Relaxed structures: CH on CdI2

In the stack, the two sheets are strained by up to about 3% to share a cell.

The stack (C38Cd7H38I14), relaxed in r2SCAN+rVV10:
97
Lattice="11.1301 0 0 -5.565 9.6389 0 0 0 23.1102" pbc="T T F"
I 4.77 0.918 6.986
I 0.795 2.295 6.986
I 7.95 3.672 6.986
I 3.975 5.049 6.986
I 0 6.426 6.986
I -3.975 7.803 6.986
I 3.18 9.18 6.986
Cd 0 0 8.725
Cd 7.155 1.377 8.726
Cd 3.18 2.754 8.726
Cd -0.795 4.131 8.726
Cd 6.36 5.508 8.726
Cd 2.385 6.885 8.726
Cd -1.59 8.262 8.726
I 2.386 0.46 10.466
I 9.54 1.836 10.468
I 5.566 3.213 10.468
I 1.589 4.589 10.467
I -2.386 5.968 10.465
I 4.77 7.344 10.468
I 0.796 8.719 10.465
H 1.773 0 13.444
H 8.51 0.507 13.438
H 4.119 1.016 13.437
H -0.274 1.522 13.44
H 6.462 2.029 13.439
H 2.067 2.538 13.437
H 8.803 3.047 13.439
H 4.409 3.553 13.441
H 0.016 4.059 13.438
H 6.754 4.567 13.438
H 2.362 5.075 13.443
H -2.032 5.58 13.445
H 4.703 6.086 13.44
H 0.31 6.596 13.437
H -4.083 7.104 13.437
H 2.653 7.61 13.437
H -1.74 8.118 13.437
H 4.997 8.627 13.44
H 0.602 9.134 13.445
C 1.774 0 14.548
C 8.511 0.508 14.545
C 4.118 1.016 14.545
C -0.275 1.523 14.546
C 6.461 2.03 14.546
C 2.067 2.537 14.545
C 8.804 3.045 14.546
C 4.41 3.552 14.547
C 0.017 4.059 14.545
C 6.754 4.567 14.545
C 2.361 5.074 14.547
C -2.033 5.581 14.549
C 4.703 6.088 14.546
C 0.31 6.596 14.545
C -4.083 7.103 14.545
C 2.653 7.611 14.545
C -1.74 8.118 14.545
C 4.997 8.626 14.546
C 0.603 9.133 14.549
C 0.31 0.17 15.005
C 7.047 0.677 15.004
C 2.653 1.185 15.003
C 9.39 1.692 15.002
C 4.996 2.199 15.003
C 0.603 2.706 15.003
C 7.34 3.214 15.003
C 2.946 3.721 15.004
C -1.447 4.228 15.004
C 5.289 4.736 15.003
C 0.896 5.243 15.003
C 7.632 5.751 15.004
C 3.239 6.258 15.004
C -1.154 6.765 15.003
C 5.582 7.272 15.003
C 1.189 7.78 15.003
C -3.205 8.287 15.003
C 3.532 8.794 15.002
C -0.862 9.302 15.004
H 0.309 0.17 16.11
H 7.047 0.678 16.11
H 2.654 1.185 16.109
H 9.39 1.692 16.109
H 4.996 2.199 16.109
H 0.603 2.707 16.109
H 7.339 3.214 16.109
H 2.946 3.72 16.11
H -1.447 4.228 16.11
H 5.29 4.736 16.11
H 0.895 5.244 16.109
H 7.631 5.751 16.11
H 3.239 6.259 16.11
H -1.154 6.766 16.109
H 5.583 7.272 16.109
H 1.189 7.778 16.109
H -3.204 8.286 16.109
H 3.532 8.794 16.109
H -0.863 9.302 16.11
